Relaxed crystal structures

In3AlO6 (Ia-3), relaxed in HSE06:
{"group": "Ia-3", "cell": {"a": 9.828}, "sites": [["Al", "8b", 0.25, 0.25, 0.25], ["In", "24d", 0.9632, 0, 0.25], ["O", "48e", 0.3801, 0.1667, 0.378]]}
